Relaxed structures: amorphous Ta39Zr38Hf23 oxide

A learned potential made each cell by melting and quenching, and DFT then relaxed it at 0 K.

A cell of the glass, with its volume free (Hf7O68Ta12Zr12), relaxed in r2SCAN+rVV10:
99
Lattice="10.8214 0 0 0 10.8214 0 0 0 10.8214" pbc="T T T"
O 2.064 5.506 0.038
O 7.362 10.592 0.011
O 0.226 3.725 0.113
O 6.539 5.77 0.072
O 9.96 9.882 0.094
O 1.614 1.201 0.158
O 3.312 3.298 0.174
O 9.812 6.36 0.334
O 1.652 7.991 0.374
O 7.358 8.022 0.437
Ta 9.552 2.727 0.597
O 6.3 2.53 0.656
O 4.359 8.058 0.681
O 8.416 4.169 1.062
Hf 5.862 0.632 1.207
Hf 8.11 6.318 1.303
Zr 1.733 3.217 1.496
Hf 8.344 9.538 1.56
O 4.058 0.191 1.795
O 8.356 1.567 1.924
Ta 2.951 7.938 1.942
O 1.835 9.774 1.866
O 10.808 2.14 1.995
O 5.35 4.492 1.973
Zr 7.026 3.293 2.532
O 8.997 7.821 2.491
O 6.656 9.993 2.588
O 3.488 6.262 2.732
O 1.538 4.563 2.928
O 1.274 7.324 2.94
O 2.36 1.858 2.965
O 9.72 10.196 2.955
O 5.872 1.693 3.137
O 7.52 5.417 3.122
Ta 2.805 0.089 3.218
O 3.717 8.95 3.353
Zr 9.739 1.373 3.54
O 5.93 7.471 3.621
Zr 5.296 5.651 3.709
O 8.816 3.257 3.798
Zr 10.536 8.367 3.853
Ta 1.996 5.87 4.241
O 10.05 6.096 4.25
Zr 5.627 9.301 4.339
O 1.199 10.105 4.341
O 6.124 3.763 4.466
O 4.16 0.25 4.63
Ta 8.694 4.976 4.698
Ta 5.407 1.917 5.035
O 0.508 1.758 5.093
O 3.785 6.063 5.154
O 6.511 0.25 5.37
O 9.251 0.707 5.357
O 3.748 2.723 5.416
O 1.177 7.252 5.377
O 1.466 4.6 5.59
O 9.878 9.161 5.604
O 7.399 6.018 5.74
O 7.226 8.619 5.77
O 4.404 8.582 6.034
Ta 0.322 10.746 6.067
Zr 1.922 2.742 6.163
O 8.696 3.97 6.372
Hf 8.109 10.335 6.417
O 6.262 2.568 6.698
O 1.952 0.67 6.793
O 5.386 5.256 7.046
O 9.847 6.857 6.95
O 1.397 9.097 6.966
Ta 4.442 6.953 7.076
Ta 7.976 7.367 7.183
Ta 7.078 4.379 7.341
Ta 0.824 7.213 7.309
Zr 3.286 9.891 7.414
O 2.68 6.258 7.534
O 4.379 0.743 7.642
O 10.076 0.057 7.698
O 6.141 7.554 8.025
O 7.372 0.456 8.075
O 1.988 2.972 8.235
O 8.44 8.936 8.152
O 7.888 5.813 8.323
O 3.912 8.237 8.524
Hf 5.886 1.697 8.572
O 0.707 5.621 8.662
O 4.405 3.179 8.939
O 6.857 3.522 9.048
Zr 2.711 4.727 9.093
O 0.467 8.093 9.061
O 2.468 10.385 9.256
Hf 8.841 10.655 9.375
Zr 3.031 1.571 9.569
O 4.449 5.744 9.583
O 9.24 1.729 9.895
Zr 5.62 7.417 10.101
O 4.89 0.829 10.169
Ta 0.601 6.596 10.33
Hf 5.348 4.121 10.686
Zr 1.183 10.009 10.763

A cell of the glass, with its volume free (Hf7O68Ta12Zr12), relaxed in r2SCAN+rVV10:
99
Lattice="10.9056 0 0 0 10.9056 0 0 0 10.9056" pbc="T T T"
O 1.358 1.109 0.145
Ta 5.833 4.476 0.075
O 8.963 8.804 0.235
O 4.219 5.478 0.271
O 7.7 3.808 0.363
O 1.778 6.649 0.367
O 3.613 8.294 0.355
O 6.768 6.484 0.61
O 4.318 0.041 0.813
O 7.209 1.133 0.805
O 9.774 1.602 0.787
O 0.492 3.948 0.794
Ta 7.261 8.264 0.865
Zr 10.165 10.531 0.925
O 0.904 9.237 1.197
O 2.996 2.768 1.269
O 10.273 6.393 1.335
Ta 3.429 6.639 1.565
Zr 0.967 2.241 1.809
Zr 8.363 2.617 1.893
O 5.73 4.214 2.166
O 6.33 9.311 2.216
O 0.376 0.334 2.586
O 2.766 5.145 2.631
O 5.001 6.966 2.558
O 7.975 7.542 2.644
O 8.924 10.417 2.623
Hf 4.904 10.763 2.695
O 8.52 4.944 2.93
Hf 6.649 5.812 2.899
O 5.199 1.783 3.11
O 10.137 2.499 3.083
Zr 3.758 3.253 3.102
Ta 9.805 6.426 3.111
O 2.427 7.579 3.122
Zr 1.427 9.347 3.132
O 10.604 8.243 3.542
O 3.122 10.454 3.499
O 2.168 2.152 3.623
O 7.876 1.735 3.783
Ta 9.849 0.782 4.024
O 0.271 5.555 3.978
Zr 7.57 9.169 4.019
O 6.167 10.612 4.315
Hf 2.176 6.027 4.551
O 3.668 4.473 4.787
O 6.475 5.82 4.845
O 0.635 10.38 4.836
O 8.794 7.47 4.997
Ta 6.245 1.579 5.069
O 8.901 10.205 5.114
Zr 2.556 0.596 5.504
O 4.402 1.331 5.552
O 6.072 3.422 5.588
Hf 10.405 8.684 5.643
O 9.972 1.569 5.725
O 3.841 6.731 5.677
O 1.23 7.605 5.749
O 6.427 8.429 5.657
O 3.647 9.641 5.935
Ta 5.081 5.011 6.027
O 1.987 2.46 6.348
O 7.165 0.968 6.548
O 1.646 5.165 6.464
Ta 4.723 8.274 6.485
Zr 7.76 6.723 6.694
O 8.315 4.889 7.164
O 5.745 6.368 7.19
O 10.025 7.356 7.239
O 1.699 0.112 7.332
Zr 9.032 0.767 7.319
O 10.006 9.865 7.34
O 4.072 4.168 7.527
Ta 2.288 3.707 7.628
Hf 1.022 6.708 7.679
O 5.026 8.709 8.256
O 7.764 7.731 8.432
O 10.477 1.664 8.512
O 2.364 7.853 8.499
O 7.763 2.096 8.861
Zr 9.395 8.648 8.915
Ta 1.081 0.657 8.975
O 2.386 2.243 9.002
Zr 8.177 4.108 8.971
O 1.294 4.969 8.966
O 8.322 10.553 9.131
O 5.162 0.544 9.321
O 6.415 4.896 9.251
O 0.061 7.376 9.59
O 2.691 10.361 9.709
O 9.596 5.166 9.795
O 0.095 10.023 9.807
Ta 6.954 0.724 9.928
Hf 4.524 9.542 9.927
Hf 1.653 8.523 10.304
O 5.144 2.804 10.555
O 6.454 9.527 10.568
Zr 3.529 1.559 10.652
Ta 0.285 5.48 10.718

A cell of the glass, with its volume free (Hf7O68Ta12Zr12), relaxed in r2SCAN+rVV10:
99
Lattice="10.7457 0 0 0 10.7457 0 0 0 10.7457" pbc="T T T"
Ta 3.733 6.983 0.194
O 5.395 0.059 0.387
O 7.019 3.821 0.546
Hf 9.195 8.54 0.543
O 10.436 5.443 0.635
O 5.305 8.309 0.551
O 0.003 9.968 0.553
O 7.812 10.05 0.615
O 2.217 2.389 0.871
O 2.549 5.689 0.862
Ta 8.442 5.087 0.977
Zr 3.635 9.907 1
O 8.01 6.972 1.153
Hf 0.584 3.652 1.454
O 4.89 6.109 1.569
O 7.706 1.776 2.08
O 3.065 8.224 2.09
Hf 6.546 0.103 2.21
O 5.153 1.816 2.183
O 9.328 3.891 2.176
Ta 6.409 3.291 2.302
O 2.501 0.258 2.378
O 10.727 1.865 2.369
O 10.064 8.305 2.43
Hf 0.436 10.666 2.386
O 7.093 5.241 2.593
Hf 6.346 7.14 2.616
O 7.291 8.98 2.716
O 2.052 3.96 2.809
Zr 3.31 5.603 2.803
O 4.801 9.938 2.95
Zr 3.15 2.214 2.967
O 1.49 6.421 3.19
O 4.643 3.948 3.255
O 9.585 10.707 3.615
Zr 8.957 1.933 3.841
O 4.522 7.051 3.93
Ta 0.248 7.539 3.884
O 1.174 9.459 3.886
Zr 3.425 8.947 4.011
O 7.151 3.083 4.091
O 7.188 0.386 4.251
O 9.766 6.178 4.446
O 1.815 2.156 4.509
Zr 8.172 9.398 4.541
O 6.99 7.534 4.612
O 4.2 1.788 4.815
O 10.02 3.309 4.986
Zr 5.486 3.256 5.346
O 1.767 7.797 5.341
O 9.951 8.575 5.414
O 5.74 5.188 5.452
O 2.904 10.436 5.614
Ta 10.044 4.93 5.867
O 1.216 5.183 5.945
O 4.521 8.565 5.915
O 8.998 1.207 6.028
Ta 5.714 6.958 5.956
Hf 0.892 9.61 6.11
Ta 2.622 1.812 6.15
O 0.821 0.818 6.283
O 8.215 4.924 6.5
O 7.872 9.602 6.607
O 5.565 0.205 6.675
O 3.819 3.454 6.681
O 6.688 2.538 6.772
O 3.928 6.184 6.947
Zr 1.987 6.645 7.026
Ta 7.41 0.762 7.09
O 6.99 7.198 7.266
Ta 4.113 9.976 7.262
Zr 10.417 1.92 7.547
O 10.334 6.556 7.494
O 1.616 2.709 7.671
O 2.123 8.865 7.686
O 10.113 3.99 7.794
Zr 8.924 8.082 7.759
O 10.375 9.569 7.805
O 3.196 0.796 7.905
Zr 7.832 3.932 8.135
Ta 4.072 4.614 8.317
O 8.511 1.99 8.381
O 5.873 4.37 8.395
O 1.949 5.522 8.726
O 6.99 0.126 8.838
O 4.913 9.166 8.77
O 0.494 0.886 9.122
Hf 0.01 5.319 9.333
O 3.564 3.203 9.454
O 4.426 6.17 9.466
O 7.904 8.353 9.526
Zr 1.006 9.56 9.477
Ta 2.075 2.012 9.704
O 8.627 5.105 9.689
O 10.43 7.829 9.788
Ta 6.404 9.543 10.005
O 0.604 3.421 10.104
O 2.53 0.193 10.319
O 2.612 8.461 10.372

A cell of the glass, with its volume free (Hf7O66Ta12Zr11), relaxed in r2SCAN+rVV10:
96
Lattice="10.6846 0 0 0 10.6846 0 0 0 10.6846" pbc="T T T"
O 10.067 6.392 0.374
Zr 8.194 2.743 0.496
O 7.956 8.073 0.515
O 9.249 0.861 0.576
O 3.598 1.776 0.738
Zr 7.376 6.115 0.664
O 3.318 9.742 0.686
O 3.994 4.417 0.894
O 10.476 9.205 0.883
Hf 7.538 10.198 1.002
O 9.953 3.64 1.1
Hf 4.78 8.406 1.219
O 6.872 1.437 1.344
O 1.425 0.812 1.368
O 3.515 6.789 1.43
Zr 5.299 2.828 1.521
O 7.044 4.126 1.631
Ta 10.357 5.197 1.914
O 1.51 5.237 2.087
O 6.09 6.668 2.192
Zr 10.384 0.151 2.253
O 6.019 9.651 2.262
O 8.574 5.906 2.49
Ta 2.831 1.251 2.596
O 8.571 9.905 2.74
O 4.751 1.104 2.852
Zr 3.401 5.236 2.887
O 9.71 1.867 3.035
O 5.114 4.114 3.235
O 4.029 8.693 3.297
O 2.707 2.899 3.413
Hf 6.818 5.303 3.513
O 2.371 0.027 3.909
O 10.395 4.661 3.903
Ta 5.236 10.168 4.009
O 1.661 7.215 4.267
O 10.58 10.135 4.344
O 7.634 3.621 4.405
O 4.494 6.409 4.536
Zr 9.595 2.841 4.715
O 6.693 9.264 4.656
O 2.43 4.929 4.781
Hf 8.564 9.896 4.827
Ta 3.311 7.934 4.967
O 8.082 1.055 5.084
O 0.785 1.925 5.085
Ta 0.642 5.861 5.243
O 5.364 0.962 5.321
O 9.707 6.811 5.344
O 7.044 6.064 5.426
O 4.239 9.5 5.623
Ta 1.153 0.098 5.722
Hf 2.455 3.094 5.65
Zr 6.659 2.457 5.846
O 4.64 3.687 6.139
O 0.585 4.075 6.201
O 1.852 8.986 6.153
O 2.761 1.088 6.333
O 8.519 8.746 6.527
Zr 5.168 5.727 6.565
O 8.719 2.748 6.654
Ta 8.301 6.919 6.783
O 3.664 7.17 6.776
O 10.535 0.221 7.091
O 1.193 6.316 7.135
Hf 4.521 0.226 7.25
O 6.708 4.152 7.49
O 9.367 5.372 7.493
O 5.961 1.684 7.617
O 6.438 6.972 7.57
O 2.547 3.542 7.706
O 5.889 9.635 7.77
Hf 2.195 8.132 8.05
Ta 8.484 3.85 8.233
Ta 1.055 4.572 8.161
O 3.026 9.918 8.526
Zr 4.917 3.136 8.574
O 4.49 5.188 8.634
O 10.453 3.381 8.794
O 8.529 7.336 8.775
O 3.848 1.443 8.935
O 0.436 8.401 8.928
Zr 9.811 0.659 8.997
Zr 6.738 8.476 9.034
O 8.348 2.089 9.204
O 8.589 9.789 9.518
O 0.993 0.734 9.583
O 3.239 7.583 9.638
O 1.94 5.266 9.696
O 8.069 4.623 9.977
Ta 2.748 0.425 10.197
O 5.93 3.035 10.232
Ta 9.801 8.112 10.243
Ta 3.712 5.889 10.294
O 5.649 6.903 10.378
O 5.917 9.566 10.531

A cell of the glass, with its volume free (Hf7O68Ta12Zr12), relaxed in r2SCAN+rVV10:
99
Lattice="10.9698 0 0 0 10.9698 0 0 0 10.9698" pbc="T T T"
Ta 10.644 7.766 0.03
Hf 5.081 4.487 0.171
O 8.871 7.281 0.162
O 2.138 10.208 0.154
Ta 6.652 10.773 0.337
O 5.594 6.496 0.588
O 4.573 10.94 0.576
O 8.503 10.967 0.606
O 1.151 6.85 0.736
Zr 1.798 4.744 0.873
O 10.906 9.224 1.043
O 4.615 2.723 1.106
Hf 7.556 6.029 1.058
O 3.712 8.316 1.129
Zr 3.205 1.337 1.229
O 8.829 2.768 1.167
O 6.834 9.211 1.635
O 3.628 5.218 1.658
O 1.728 2.864 1.788
O 6.601 0.976 1.947
O 6.4 4.331 1.864
Zr 1.86 8.845 1.946
O 9.15 5.489 2.166
Zr 8.758 0.986 2.417
Zr 4.693 6.815 2.401
O 2.407 10.692 2.624
O 1.024 5.117 2.784
Zr 5.878 2.66 2.901
O 6.923 6.765 2.92
O 10.498 1.636 3.074
O 4.008 1.54 3.295
O 2.896 7.577 3.356
O 0.576 8.228 3.423
Ta 7.222 8.825 3.382
O 8.891 10.162 3.403
Hf 0.556 3.218 3.567
O 8.886 7.838 3.656
O 5.294 8.402 3.686
O 7.752 2.218 3.892
Ta 8.861 5.879 3.952
O 9.732 4.111 4.247
Ta 2.838 0.448 4.347
Zr 1.365 6.449 4.273
O 4.483 5.856 4.37
O 1.678 1.974 4.71
Hf 10.244 9.094 4.691
O 5.483 3.337 4.786
O 1.006 10.458 4.782
O 6.838 9.943 4.92
O 10.402 6.542 4.988
O 7.495 5.076 5.053
O 4.165 10.309 5.179
O 1.26 4.512 5.284
Zr 4.304 7.868 5.372
Hf 8.383 3.192 5.56
Ta 5.365 4.931 5.815
O 9.761 10.891 5.81
O 2.488 6.975 5.927
O 10.437 2.489 6.041
Ta 0.452 0.84 6.139
O 8.731 8.551 6.096
O 2.494 0.623 6.442
O 5.644 6.808 6.402
Zr 7.802 10.524 6.529
O 0.262 8.54 6.697
O 7.765 1.615 6.757
Ta 0.412 4.301 6.932
O 4.007 4.502 7.048
O 9.477 4.512 7.08
O 3.614 8.848 7.101
O 6.77 3.961 7.172
Ta 4.076 10.755 7.181
O 5.967 10.85 7.466
O 4.375 1.761 7.688
Zr 1.88 7.683 7.757
Ta 9.567 8.33 7.791
O 0.445 0.242 7.917
O 1.413 3.039 7.904
O 0.989 5.83 7.859
Hf 6.322 1.996 8.233
O 8.624 9.803 8.347
O 8.725 6.779 8.37
Zr 7.968 4.92 8.487
Hf 3.371 3.349 8.616
O 3.311 10.544 8.93
O 8.623 3.078 9.152
O 0.115 8.275 9.206
O 5.302 3.42 9.38
O 2.983 7.93 9.447
Zr 1.415 0.449 9.655
O 6.676 1.027 9.865
O 5.787 9.3 10.135
O 2.671 1.901 10.166
O 3.136 4.612 10.195
O 7.182 5.009 10.32
Ta 3.944 9.271 10.433
O 10.843 1.309 10.564
Ta 9.8 2.844 10.623
O 10.966 4.303 10.738

A cell of the glass, with its volume free (Hf7O68Ta12Zr12), relaxed in r2SCAN+rVV10:
99
Lattice="10.792 0 0 0 10.792 0 0 0 10.792" pbc="T T T"
Zr 2.065 0.609 0.108
O 6.248 4.659 0.296
Zr 6.866 2.624 0.368
Zr 5.153 10.486 0.432
O 7.057 0.546 0.456
O 7.361 7.372 0.452
O 2.241 7.708 0.46
O 0.196 3.141 0.649
O 4.091 3.717 0.846
O 8.667 3.164 0.989
Zr 2.063 3.875 1.3
O 4.62 6.406 1.26
O 9.721 6.879 1.266
O 3.869 0.84 1.539
O 4.974 8.935 1.599
Zr 0.069 8.637 1.722
O 1.842 9.901 1.768
O 8.682 9.032 1.967
O 1.452 1.712 2.192
Ta 5.171 4.665 2.209
Zr 3.348 7.933 2.205
O 6.101 2.845 2.258
Ta 8.066 7.094 2.415
Zr 10.045 2.585 2.51
O 6.816 5.729 2.566
O 8.701 1.024 2.691
O 3.272 4.933 2.841
O 0.643 4.473 2.964
O 1.212 7.28 2.993
Ta 2.708 0.475 3.108
O 10.467 9.861 3.392
Ta 8.261 10.178 3.467
O 8.91 3.823 3.625
O 7.115 8.288 3.669
O 3.572 9.574 3.654
O 9.341 6.529 3.751
O 6.357 10.74 3.847
O 4.351 7.17 3.925
O 3.961 1.56 4.117
Ta 0.317 5.946 4.069
Zr 5.955 2.083 4.206
O 5.288 4.187 4.154
O 10.375 1.914 4.545
Hf 5.31 8.906 4.514
O 1.835 0.585 4.803
Zr 3.724 5.347 4.896
O 7.617 2.092 5.291
O 8.708 9.887 5.282
Hf 0.288 10.101 5.296
Ta 9.287 3.177 5.37
O 1.811 6.235 5.378
O 2.678 3.744 5.596
O 10.464 7.985 5.594
O 10.643 4.634 5.771
Hf 3.21 1.729 6.146
O 1.836 9.16 6.073
O 5.272 2.169 6.179
O 7.726 4.336 6.444
O 4.861 5.963 6.434
O 7.524 7.09 6.425
O 5.12 8.966 6.43
O 1.177 1.945 6.836
Hf 8.874 8.446 6.825
Zr 1.208 7.522 6.956
O 9.245 2.323 7.149
Hf 1.373 4.045 7.175
Ta 6.538 5.6 7.179
O 10.228 10.37 7.181
Hf 7.003 2.478 7.349
O 3.606 0.329 7.426
O 7.288 0.579 7.78
O 3.128 3.157 7.954
Ta 10.687 1.194 8.094
O 5.74 3.961 8.12
O 1.829 5.78 8.142
O 10.238 7.421 8.073
Hf 4.215 9.464 8.209
O 2.513 8.191 8.439
O 0.245 3.253 8.731
O 8.266 8.775 8.776
O 6.96 6.289 8.908
O 1.141 0.37 9.205
O 7.846 3.084 9.344
O 5.868 9.873 9.391
Zr 7.835 10.613 9.428
Ta 4.134 3.39 9.517
O 9.482 1.189 9.641
O 4.229 5.356 9.554
Ta 2.766 6.688 9.732
O 4.56 7.683 9.686
O 5.326 1.976 9.844
O 9.555 5.325 9.866
Ta 9.641 3.511 10.045
Zr 9.281 7.368 9.982
O 3.474 10.301 10.086
O 2.564 2.483 10.397
Ta 5.847 6.472 10.477
O 10.394 8.922 10.612
O 1.887 5.252 10.747
